Relaxed structures from a DFT study of interstitial C at the 30° Shockley partial in Si (Fd-3m)

They can include metastable forms and reference structures, such as a clean host or a free molecule. Learned potentials proposed many of the starting structures, and made any amorphous part.

The defect in the dipole's cell (CSi576), relaxed in r2SCAN:
577
Lattice="20.5541 -18.8822 0.9265 19.5229 18.8822 -0.7957 0 0 15.3992" pbc="T T T"
Si 11.991 9.022 -0.331
Si 27.568 9.828 -0.252
Si 16.503 5.885 -0.158
Si 25.388 6.669 -0.158
Si 25.364 9.019 -0.178
Si 14.231 9.803 -0.218
Si 14.254 12.171 -0.208
Si 16.555 3.53 -0.088
Si 23.236 3.528 -0.057
Si 23.178 5.881 -0.117
Si 18.728 6.667 -0.125
Si 18.707 9.023 -0.147
Si 20.93 9.807 -0.137
Si 20.936 12.164 -0.115
Si 23.156 12.95 -0.136
Si 16.494 12.954 -0.133
Si 16.548 15.316 -0.064
Si 23.19 15.306 -0.076
Si 21.028 2.739 -0.041
Si 18.793 16.108 -0.037
Si 12.383 -0.411 0.137
Si 18.923 -0.399 0.082
Si 14.556 0.388 0.066
Si 21.129 0.385 0.068
Si 12.424 -2.777 0.264
Si 25.767 -2.751 0.252
Si 10.288 -6.032 0.439
Si 10.284 -3.724 0.434
Si 30.227 -3.539 0.395
Si 30.286 -5.906 0.48
Si 8.048 -6.723 0.558
Si 32.513 -2.962 0.603
Si 5.874 -2.771 0.665
Si 32.983 -0.732 0.705
Si 5.951 -0.391 0.841
Si 3.786 0.408 0.931
Si 39.538 -0.406 1.064
Si 37.344 0.404 1.101
Si 4.063 2.762 1.155
Si 6.332 3.525 1.236
Si 6.375 5.889 1.312
Si 33.105 3.573 1.491
Si 33.134 5.922 1.493
Si 8.625 6.639 1.511
Si 28.706 6.719 1.635
Si 28.69 9.058 1.643
Si 10.871 9.832 1.566
Si 9.188 -0.623 1.712
Si 10.953 2.692 1.674
Si 13.138 5.876 1.672
Si 15.369 6.665 1.75
Si 15.357 9.026 1.721
Si 30.888 2.863 1.761
Si 13.177 3.513 1.756
Si 26.563 3.537 1.819
Si 19.847 5.88 1.809
Si 26.513 5.892 1.756
Si 22.064 6.663 1.806
Si 22.039 9.016 1.785
Si 17.588 9.809 1.772
Si 24.255 9.799 1.754
Si 24.254 12.148 1.771
Si 17.601 12.17 1.793
Si 19.831 12.955 1.816
Si 17.687 2.742 1.86
Si 24.362 2.741 1.868
Si 19.904 3.525 1.871
Si 19.878 15.313 1.881
Si 22.107 16.106 1.871
Si 15.604 -0.4 2.038
Si 22.286 -0.402 1.982
Si 28.922 -0.39 2.002
Si 11.249 0.367 2.033
Si 17.81 0.39 2.003
Si 24.495 0.387 1.954
Si 17.959 -16.107 2.101
Si 20.187 -15.317 2.076
Si 20.183 -3.537 2.11
Si 15.729 -2.754 2.125
Si 22.401 -2.755 2.117
Si 20.239 -12.959 2.15
Si 15.818 -12.159 2.208
Si 22.47 -12.18 2.162
Si 15.82 -9.808 2.232
Si 22.486 -9.82 2.193
Si 18.037 -9.025 2.191
Si 24.719 -9.045 2.237
Si 18.017 -6.673 2.177
Si 24.709 -6.683 2.218
Si 13.572 -5.903 2.243
Si 20.235 -5.891 2.166
Si 13.53 -3.551 2.189
Si 26.909 -3.534 2.215
C 32.575 0.1 2.163
Si 26.941 -5.899 2.293
Si 9.169 -2.882 2.324
Si 29.139 -2.726 2.297
Si 29.196 -9.862 2.394
Si 11.389 -9.061 2.358
Si 11.377 -6.724 2.373
Si 31.435 -6.668 2.448
Si 6.941 -5.954 2.5
Si 6.96 -3.616 2.54
Si 33.676 -5.885 2.618
Si 33.687 -3.502 2.644
Si 30.909 0.657 2.608
Si 7.256 0.365 2.688
Si 35.951 -2.734 2.758
Si 2.714 -0.408 2.848
Si 0.524 0.401 2.897
Si 36.109 -0.358 2.96
Si 7.479 2.704 3.143
Si 33.971 0.597 3.238
Si 34.218 2.912 3.422
Si 32.032 6.719 3.441
Si 9.75 3.429 3.53
Si 9.754 5.819 3.47
Si 11.991 9.025 3.518
Si 29.784 3.751 3.626
Si 29.785 6.052 3.585
Si 11.989 6.644 3.568
Si 14.225 9.822 3.625
Si 27.583 9.815 3.594
Si 14.238 12.197 3.634
Si 14.323 2.734 3.722
Si 16.499 5.88 3.691
Si 23.188 5.88 3.729
Si 18.724 6.664 3.723
Si 25.399 6.673 3.685
Si 18.707 9.022 3.699
Si 25.371 9.023 3.669
Si 20.931 9.807 3.71
Si 20.943 12.165 3.729
Si 16.479 12.973 3.706
Si 23.166 12.95 3.709
Si 21.035 2.74 3.805
Si 27.662 2.763 3.753
Si 16.55 3.523 3.763
Si 23.243 3.526 3.788
Si 16.51 15.34 3.763
Si 23.212 15.308 3.766
Si 18.76 16.116 3.806
Si 18.965 -0.397 3.918
Si 25.543 -0.398 3.926
Si 14.446 0.385 3.945
Si 21.171 0.387 3.902
Si 27.724 0.389 3.875
Si 21.274 -16.114 3.991
Si 23.517 -15.322 4.014
Si 16.853 -3.538 4.05
Si 19.062 -2.751 4.025
Si 12.233 -0.429 4.042
Si 16.91 -15.259 4.062
Si 23.575 -12.963 4.09
Si 16.933 -12.917 4.118
Si 19.149 -12.149 4.085
Si 19.153 -9.798 4.114
Si 21.376 -9.025 4.115
Si 21.355 -6.671 4.1
Si 16.906 -5.89 4.104
Si 23.58 -5.896 4.127
Si 23.531 -3.541 4.064
Si 12.418 -2.774 4.12
Si 25.751 -2.748 4.103
Si 25.818 -12.19 4.154
Si 25.844 -9.823 4.176
Si 14.715 -9.025 4.168
Si 14.695 -6.676 4.156
Si 28.092 -6.662 4.245
Si 12.511 -9.831 4.252
Si 28.084 -9.043 4.291
Si 10.246 -5.912 4.294
Si 30.33 -5.838 4.341
Si 10.227 -3.552 4.295
Si 30.344 -3.446 4.284
Si 8.046 -6.722 4.407
Si 5.916 -2.792 4.505
Si 32.615 -2.672 4.598
Si 6.132 -0.431 4.625
Si 3.925 0.391 4.729
Si 39.435 -0.394 4.911
Si 37.224 0.417 4.946
Si 30.875 0.682 4.994
Si 4.083 2.754 4.992
Si 32.946 -0.352 5.124
Si 6.347 3.518 5.067
Si 6.386 5.885 5.152
Si 33.119 3.698 5.346
Si 33.13 6.015 5.374
Si 8.632 6.642 5.355
Si 10.875 9.839 5.416
Si 10.927 2.677 5.538
Si 30.917 2.949 5.491
Si 13.13 5.865 5.523
Si 28.692 6.745 5.542
Si 28.684 9.076 5.523
Si 13.164 3.498 5.609
Si 26.503 5.901 5.613
Si 15.363 6.66 5.595
Si 22.067 6.662 5.65
Si 15.354 9.026 5.559
Si 22.04 9.015 5.631
Si 17.586 9.811 5.613
Si 24.256 9.796 5.602
Si 24.251 12.145 5.622
Si 17.602 12.173 5.626
Si 17.692 2.741 5.704
Si 24.348 2.745 5.728
Si 19.908 3.525 5.717
Si 26.544 3.546 5.669
Si 19.851 5.879 5.654
Si 19.834 12.956 5.655
Si 19.881 15.314 5.71
Si 22.113 16.108 5.703
Si 15.639 -0.401 5.843
Si 28.931 -0.355 5.79
Si 17.836 0.39 5.822
Si 24.453 0.391 5.846
Si 20.182 -15.316 5.933
Si 22.257 -0.401 5.86
Si 17.952 -16.105 5.961
Si 20.235 -12.957 6.002
Si 22.465 -12.174 6.015
Si 22.487 -9.814 6.043
Si 18.043 -9.014 6.045
Si 18.018 -6.664 6.033
Si 20.235 -5.887 6.02
Si 13.536 -3.554 6.038
Si 20.18 -3.534 5.964
Si 15.734 -2.754 5.966
Si 22.397 -2.754 5.97
Si 11.098 0.346 5.982
Si 15.83 -12.132 6.063
Si 15.827 -9.788 6.088
Si 24.721 -9.037 6.09
Si 24.714 -6.673 6.067
Si 13.577 -5.905 6.086
Si 26.948 -5.883 6.141
Si 26.915 -3.516 6.063
Si 29.148 -2.693 6.139
Si 29.202 -9.857 6.241
Si 11.389 -9.062 6.184
Si 11.38 -6.727 6.175
Si 31.445 -6.66 6.301
Si 9.146 -2.875 6.301
Si 6.937 -5.958 6.354
Si 6.944 -3.622 6.416
Si 33.686 -5.886 6.483
Si 33.719 -3.511 6.536
Si 35.983 -2.752 6.641
Si 2.758 -0.403 6.627
Si 7.102 0.393 6.633
Si 0.557 0.401 6.679
Si 36.152 -0.387 6.901
Si 9.149 -0.622 6.952
Si 7.451 2.722 7.01
Si 33.955 0.442 7.091
Si 34.163 2.805 7.213
Si 9.748 5.825 7.321
Si 32.019 6.758 7.317
Si 9.736 3.438 7.384
Si 29.817 5.953 7.438
Si 11.987 6.643 7.417
Si 11.994 9.023 7.365
Si 29.834 3.605 7.469
Si 16.506 5.881 7.533
Si 25.386 6.672 7.54
Si 18.709 9.023 7.542
Si 25.363 9.022 7.522
Si 14.234 9.806 7.472
Si 27.565 9.835 7.453
Si 14.258 12.175 7.478
Si 14.338 2.732 7.568
Si 27.657 2.777 7.598
Si 16.558 3.526 7.607
Si 23.231 3.531 7.643
Si 23.176 5.883 7.583
Si 18.73 6.666 7.569
Si 20.932 9.805 7.557
Si 20.939 12.163 7.574
Si 23.159 12.948 7.557
Si 16.5 12.953 7.556
Si 16.558 15.313 7.616
Si 23.191 15.304 7.613
Si 27.812 0.426 7.705
Si 21.024 2.741 7.659
Si 18.801 16.106 7.656
Si 21.29 -16.116 7.831
Si 12.386 -0.412 7.837
Si 18.923 -0.397 7.781
Si 25.614 -0.395 7.765
Si 14.559 0.387 7.765
Si 21.128 0.387 7.766
Si 16.865 -15.304 7.91
Si 23.53 -15.326 7.852
Si 23.581 -12.966 7.932
Si 19.134 -12.168 7.937
Si 21.356 -6.674 7.95
Si 16.844 -3.533 7.903
Si 23.533 -3.537 7.913
Si 19.052 -2.749 7.877
Si 16.911 -12.948 7.971
Si 25.824 -12.197 7.997
Si 19.148 -9.812 7.964
Si 25.845 -9.828 8.023
Si 14.709 -9.02 8.024
Si 21.372 -9.031 7.966
Si 14.685 -6.673 8.012
Si 16.896 -5.885 7.957
Si 23.582 -5.895 7.976
Si 12.425 -2.778 7.963
Si 25.757 -2.747 7.953
Si 12.489 -9.788 8.119
Si 28.084 -9.046 8.139
Si 28.088 -6.665 8.094
Si 10.289 -6.033 8.139
Si 10.285 -3.725 8.134
Si 30.327 -3.449 8.134
Si 30.323 -5.841 8.189
Si 8.047 -6.718 8.26
Si 5.876 -2.774 8.358
Si 32.599 -2.713 8.479
Si 5.957 -0.393 8.522
Si 3.795 0.409 8.604
Si 39.564 -0.409 8.74
Si 37.378 0.401 8.777
Si 4.067 2.762 8.851
Si 6.335 3.526 8.932
Si 32.814 -0.376 8.988
Si 6.378 5.89 9.009
Si 33.118 3.623 9.176
Si 33.133 5.961 9.206
Si 8.627 6.64 9.208
Si 10.877 9.83 9.262
Si 9.185 -0.624 9.408
Si 10.953 2.69 9.372
Si 30.911 2.888 9.409
Si 13.14 5.871 9.367
Si 15.374 6.653 9.44
Si 28.692 6.742 9.356
Si 15.365 9.01 9.403
Si 28.683 9.075 9.357
Si 13.178 3.51 9.454
Si 26.548 3.551 9.523
Si 19.846 5.882 9.508
Si 26.503 5.904 9.462
Si 22.063 6.665 9.506
Si 22.038 9.018 9.484
Si 17.594 9.801 9.464
Si 24.254 9.801 9.455
Si 17.614 12.159 9.479
Si 24.251 12.15 9.47
Si 19.841 12.948 9.508
Si 17.686 2.743 9.56
Si 24.351 2.747 9.573
Si 19.903 3.527 9.572
Si 19.894 15.304 9.57
Si 22.119 16.104 9.564
Si 15.606 -0.399 9.74
Si 22.27 -0.401 9.691
Si 28.834 -0.376 9.685
Si 11.248 0.365 9.732
Si 17.812 0.392 9.705
Si 24.47 0.393 9.669
Si 17.972 -16.114 9.796
Si 20.195 -15.318 9.773
Si 20.242 -12.961 9.848
Si 20.178 -3.536 9.81
Si 15.73 -2.751 9.827
Si 22.394 -2.754 9.816
Si 22.471 -12.179 9.861
Si 15.823 -12.15 9.914
Si 15.823 -9.801 9.936
Si 22.487 -9.82 9.892
Si 18.039 -9.023 9.892
Si 24.72 -9.044 9.937
Si 18.016 -6.67 9.878
Si 24.708 -6.682 9.916
Si 13.572 -5.899 9.946
Si 20.233 -5.89 9.866
Si 13.53 -3.547 9.891
Si 26.901 -3.531 9.915
Si 26.939 -5.895 9.991
Si 9.168 -2.882 10.023
Si 29.126 -2.71 9.992
Si 30.898 0.618 9.991
Si 29.201 -9.86 10.09
Si 11.384 -9.049 10.073
Si 11.374 -6.714 10.082
Si 31.451 -6.671 10.142
Si 6.94 -5.951 10.202
Si 6.957 -3.614 10.239
Si 33.703 -5.92 10.321
Si 33.753 -3.554 10.369
Si 7.25 0.363 10.383
Si 36.02 -2.78 10.477
Si 2.753 -0.411 10.526
Si 0.578 0.399 10.563
Si 36.311 -0.425 10.688
Si 34.148 0.382 10.795
Si 7.477 2.701 10.841
Si 34.207 2.761 11.037
Si 9.749 3.425 11.228
Si 9.753 5.814 11.166
Si 32.032 6.716 11.155
Si 11.994 9.012 11.213
Si 29.802 3.714 11.306
Si 29.791 6.026 11.279
Si 11.989 6.635 11.265
Si 14.24 9.775 11.314
Si 27.578 9.821 11.306
Si 14.271 12.131 11.311
Si 14.323 2.735 11.423
Si 27.661 2.769 11.446
Si 16.498 5.881 11.39
Si 23.184 5.884 11.433
Si 18.724 6.665 11.424
Si 25.394 6.678 11.393
Si 18.707 9.022 11.4
Si 25.367 9.028 11.374
Si 20.931 9.807 11.411
Si 20.943 12.164 11.43
Si 16.503 12.933 11.406
Si 23.166 12.951 11.411
Si 21.032 2.742 11.509
Si 16.549 3.524 11.464
Si 23.24 3.529 11.495
Si 16.563 15.291 11.468
Si 23.213 15.309 11.468
Si 18.801 16.098 11.507
Si 18.963 -0.396 11.625
Si 25.535 -0.4 11.633
Si 14.444 0.386 11.645
Si 21.168 0.389 11.614
Si 27.709 0.401 11.582
Si 21.285 -16.116 11.686
Si 16.889 -15.316 11.749
Si 23.523 -15.322 11.711
Si 19.06 -2.749 11.727
Si 12.23 -0.427 11.743
Si 16.919 -12.958 11.816
Si 23.578 -12.964 11.788
Si 19.138 -12.172 11.783
Si 19.145 -9.815 11.813
Si 21.369 -9.036 11.813
Si 21.349 -6.679 11.799
Si 16.905 -5.89 11.805
Si 23.574 -5.902 11.825
Si 16.852 -3.538 11.751
Si 23.52 -3.545 11.761
Si 12.416 -2.772 11.821
Si 25.737 -2.752 11.799
Si 25.82 -12.193 11.852
Si 25.843 -9.826 11.874
Si 14.714 -9.025 11.871
Si 14.694 -6.676 11.858
Si 28.089 -6.671 11.939
Si 12.51 -9.832 11.962
Si 28.083 -9.05 11.988
Si 10.242 -5.905 12
Si 30.329 -5.857 12.029
Si 10.223 -3.546 11.998
Si 30.342 -3.469 11.965
Si 8.042 -6.716 12.114
Si 5.916 -2.791 12.207
Si 32.638 -2.766 12.286
Si 6.133 -0.43 12.328
Si 3.925 0.389 12.433
Si 30.965 0.598 12.454
Si 39.57 -0.418 12.597
Si 37.409 0.398 12.619
Si 33.025 -0.44 12.665
Si 4.083 2.752 12.693
Si 6.346 3.513 12.767
Si 6.384 5.88 12.851
Si 33.147 3.59 13
Si 30.945 2.849 13.135
Si 33.146 5.936 13.052
Si 8.63 6.633 13.053
Si 10.873 9.819 13.11
Si 10.925 2.678 13.238
Si 13.129 5.864 13.224
Si 28.703 6.719 13.242
Si 28.69 9.058 13.222
Si 13.162 3.497 13.31
Si 26.506 5.897 13.315
Si 15.364 6.655 13.3
Si 15.356 9.018 13.267
Si 22.037 9.017 13.335
Si 17.589 9.803 13.321
Si 24.252 9.799 13.306
Si 24.248 12.147 13.327
Si 17.608 12.164 13.341
Si 29.009 -0.366 13.429
Si 17.69 2.744 13.408
Si 24.356 2.743 13.429
Si 19.906 3.527 13.42
Si 26.554 3.543 13.371
Si 19.848 5.881 13.357
Si 22.064 6.664 13.354
Si 19.838 12.951 13.363
Si 19.891 15.309 13.425
Si 22.12 16.107 13.411
Si 15.636 -0.4 13.545
Si 17.832 0.392 13.526
Si 20.191 -15.317 13.628
Si 22.267 -0.402 13.569
Si 24.469 0.389 13.561
Si 17.968 -16.118 13.652
Si 20.239 -12.961 13.699
Si 22.467 -12.177 13.713
Si 22.485 -9.818 13.741
Si 18.039 -9.025 13.744
Si 18.016 -6.673 13.732
Si 20.233 -5.892 13.719
Si 13.535 -3.554 13.739
Si 20.179 -3.537 13.664
Si 26.899 -3.528 13.749
Si 15.733 -2.754 13.667
Si 22.396 -2.756 13.672
Si 11.093 0.348 13.683
Si 15.828 -12.156 13.757
Si 15.823 -9.806 13.784
Si 24.718 -9.043 13.787
Si 24.709 -6.68 13.763
Si 13.576 -5.905 13.786
Si 26.941 -5.896 13.834
Si 29.128 -2.713 13.801
Si 29.198 -9.869 13.938
Si 11.388 -9.064 13.888
Si 11.378 -6.727 13.876
Si 31.441 -6.686 13.99
Si 9.143 -2.87 14.004
Si 6.933 -5.954 14.058
Si 33.712 -5.985 14.147
Si 6.941 -3.618 14.121
Si 33.769 -3.647 14.163
Si 36.015 -2.802 14.322
Si 2.774 -0.405 14.348
Si 7.093 0.393 14.343
Si 0.578 0.396 14.41
Si 36.354 -0.451 14.51
Si 34.214 0.383 14.542
Si 9.144 -0.619 14.658
Si 7.449 2.722 14.713
Si 34.173 2.741 14.912
Si 9.746 5.824 15.023
Si 32.035 6.714 14.995
Si 9.734 3.437 15.086
Si 29.841 5.894 15.121
Si 11.985 6.643 15.119
Si 29.869 3.526 15.154
Si 14.336 2.734 15.269
Si 27.676 2.757 15.29
Si 27.907 0.413 15.392
Si 21.287 -16.118 15.534
Si 25.678 -0.397 15.459
Si 16.862 -15.323 15.601
Si 23.527 -15.33 15.554
Si 23.577 -12.972 15.633
Si 19.133 -12.176 15.634
Si 21.357 -6.676 15.649
Si 16.844 -3.537 15.602
Si 23.538 -3.538 15.612
Si 19.052 -2.752 15.577
Si 16.91 -12.962 15.666
Si 25.818 -12.208 15.697
Si 19.146 -9.818 15.663
Si 25.833 -9.844 15.722
Si 14.708 -9.03 15.719
Si 21.371 -9.034 15.665
Si 14.684 -6.68 15.708
Si 16.895 -5.89 15.655
Si 23.584 -5.896 15.675
Si 12.496 -9.819 15.806
Si 28.069 -9.074 15.837
Si 28.059 -6.704 15.788
